Relaxed surfaces of Ga3LiRh2 (P-3m1)

Miller indices refer to the conventional cell with roughly a = 4.2 Å, c = 5.2 Å. A slab's termination, or an adsorbate's site, needn't be the most stable one. Unless it was free, the lattice is the bulk crystal's, which may come from another functional.

A (0001) slab (18 Ga, 6 Li and 12 Rh atoms), relaxed in PBEsol:
36
Lattice="4.2144 0 0 0 7.2995 0 0 0 29.9836" pbc="T T F"
Li 0 0.01 7.132
Ga 0 2.516 8.093
Ga 2.107 5.989 8.114
Rh 2.107 1.17 8.89
Rh 0 4.909 8.999
Ga 2.107 3.624 9.584
Ga 0 0.024 9.799
Rh 0 2.447 10.695
Rh 2.107 6.08 10.728
Ga 2.107 1.213 11.5
Ga 0 4.877 11.554
Li 2.107 3.641 12.298
Li 0 0.015 12.408
Ga 0 2.449 13.248
Ga 2.107 6.072 13.254
Rh 2.107 1.218 14.099
Rh 0 4.862 14.135
Ga 0 0.009 15.019
Ga 2.107 3.641 14.964
Rh 2.107 6.087 15.849
Rh 0 2.432 15.885
Ga 2.107 1.201 16.736
Ga 0 4.877 16.73
Li 2.107 3.635 17.575
Li 0 0.009 17.686
Ga 2.107 6.072 18.429
Ga 0 2.436 18.483
Rh 2.107 1.203 19.289
Rh 0 4.869 19.256
Ga 2.107 3.626 20.184
Ga 0 0.026 20.4
Rh 2.107 6.04 20.985
Rh 0 2.48 21.093
Ga 2.107 1.134 21.89
Ga 0 4.96 21.87
Li 2.107 3.64 22.852

A (0001) slab (9 Ga, 3 Li and 6 Rh atoms), relaxed in PBEsol with the first 8 atoms held:
18
Lattice="4.2144 0 0 -2.1072 3.6497 0 0 0 29.1493" pbc="T T F"
Ga 2.107 1.217 11.55
Li 0 0 12.385
Ga 0 2.433 13.219
Rh 2.107 1.217 14.122
Ga 0 0 14.992
Rh 0 2.433 15.861
Ga 2.107 1.217 16.765
Li 0 0 17.599
Li 0 0 7.114
Ga 0 2.433 8.117
Rh 2.107 1.217 8.842
Ga 0 0 9.77
Rh 0 2.433 10.668
Ga 0 2.433 18.44
Rh 2.107 1.217 19.274
Ga 0 0 20.339
Rh 0 2.433 20.977
Ga 2.107 1.217 21.891

A (01-12) slab (15 Ga, 5 Li and 10 Rh atoms), relaxed in PBEsol:
30
Lattice="4.2144 0 0 0 8.9707 0 0 0 22.8827" pbc="T T F"
Li 2.107 4.471 6.921
Ga 0 8.968 7.004
Ga 0 2.763 7.224
Ga 0 6.139 7.188
Rh 2.107 7.494 7.316
Rh 2.107 1.428 7.356
Ga 2.107 2.994 9.276
Rh 0 4.465 9.255
Ga 2.107 5.943 9.268
Li 0 7.503 9.324
Ga 2.107 8.925 9.38
Rh 0 1.441 9.471
Li 2.107 1.454 11.441
Ga 0 2.991 11.417
Rh 2.107 4.47 11.411
Ga 0 5.94 11.441
Rh 2.107 7.409 11.472
Ga 0 8.888 11.466
Rh 0 1.468 13.412
Ga 2.107 2.954 13.503
Li 0 4.376 13.558
Ga 2.107 5.936 13.614
Rh 0 7.414 13.628
Ga 2.107 8.886 13.606
Rh 2.107 1.481 15.527
Rh 2.107 4.385 15.567
Ga 0 0.145 15.658
Ga 0 5.74 15.695
Ga 0 2.911 15.879
Li 2.107 7.408 15.961

A (01-11) slab (30 Ga, 10 Li and 20 Rh atoms), relaxed in PBEsol:
60
Lattice="6.7046 0 0 2.649 8.0016 0 0 0 29.2905" pbc="T T F"
Li 4.718 7.338 7.101
Ga 4.073 0.953 7.83
Ga 5.301 4.826 7.816
Rh 7.261 6.438 8.31
Rh 6.053 2.475 8.379
Ga 1.424 3.986 8.475
Ga 9.31 8 8.571
Rh 1.972 1.519 9.181
Rh 3.279 5.619 9.171
Ga 3.932 3.144 9.502
Ga 5.314 7.11 9.685
Li 6.063 4.62 10.211
Li 4.716 0.691 10.253
Ga 6.694 2.225 10.747
Ga 7.984 6.232 10.706
Rh 2.003 3.782 11.159
Rh 3.287 7.783 11.201
Ga 2.648 1.344 11.633
Ga 3.982 5.338 11.621
Rh 4.665 2.903 12.135
Rh 5.99 6.886 12.172
Ga 5.363 0.445 12.677
Ga 6.7 4.439 12.658
Li 7.349 2.006 13.181
Li 8.669 6.008 13.16
Ga 2.601 3.581 13.66
Ga 3.914 7.578 13.672
Rh 3.296 1.125 14.104
Rh 4.617 5.134 14.123
Ga 5.29 2.689 14.625
Ga 6.63 6.682 14.665
Rh 5.976 0.245 15.186
Rh 7.304 4.237 15.167
Ga 1.302 1.793 15.619
Ga 2.615 5.79 15.63
Li 3.252 3.364 16.13
Li 4.572 7.366 16.11
Ga 3.909 0.925 16.614
Ga 5.221 4.933 16.632
Rh 5.93 2.485 17.119
Rh 7.255 6.468 17.155
Ga 6.624 0.026 17.658
Ga 7.939 4.033 17.669
Rh 1.929 1.588 18.089
Rh 3.213 5.589 18.132
Ga 5.227 7.146 18.543
Ga 3.937 3.14 18.584
Li 4.555 0.679 19.037
Li 5.858 4.751 19.079
Ga 6.607 2.261 19.605
Ga 7.989 6.228 19.789
Rh 1.937 3.752 20.12
Rh 3.244 7.852 20.109
Ga 2.611 1.371 20.72
Ga 3.792 5.386 20.816
Rh 5.867 6.897 20.912
Rh 4.66 2.933 20.98
Ga 5.199 0.417 21.461
Ga 6.62 4.546 21.475
Li 7.202 2.033 22.189

A (10-10) slab (24 Ga, 8 Li and 16 Rh atoms), relaxed in PBEsol:
48
Lattice="5.2145 0 0 0 8.4287 0 0 0 28.939" pbc="T T F"
Li 0.129 0 7.085
Ga 0.294 4.214 7.335
Ga 3.39 2.093 8.353
Ga 3.39 6.335 8.353
Rh 0.816 2.15 8.523
Rh 0.816 6.279 8.523
Ga 1.798 0 9.327
Rh 4.349 0 9.6
Ga 1.822 4.214 9.568
Rh 4.305 4.214 9.691
Li 2.542 2.069 10.814
Ga 5.15 2.087 10.848
Ga 5.15 6.342 10.848
Li 2.542 6.359 10.814
Rh 0.898 0 12.029
Ga 3.457 0 12.003
Rh 0.85 4.214 12
Ga 3.4 4.214 12.075
Ga 1.764 2.12 13.251
Rh 4.336 2.112 13.262
Ga 1.764 6.308 13.251
Rh 4.336 6.317 13.262
Li 2.622 0 14.424
Ga 0.015 0 14.456
Li 2.593 4.214 14.515
Ga 5.199 4.214 14.483
Rh 0.878 2.103 15.677
Ga 3.451 2.094 15.688
Rh 0.878 6.326 15.677
Ga 3.451 6.335 15.688
Ga 1.815 0 16.864
Rh 4.365 0 16.939
Ga 1.758 4.214 16.936
Rh 4.317 4.214 16.91
Ga 0.064 2.127 18.091
Li 2.672 2.145 18.125
Ga 0.064 6.301 18.091
Li 2.672 6.284 18.125
Rh 0.91 0 19.248
Rh 0.866 4.214 19.339
Ga 3.392 0 19.371
Ga 3.416 4.214 19.612
Rh 4.399 2.065 20.416
Rh 4.399 6.364 20.416
Ga 1.825 2.121 20.586
Ga 1.825 6.308 20.586
Ga 4.92 0 21.604
Li 5.086 4.214 21.854
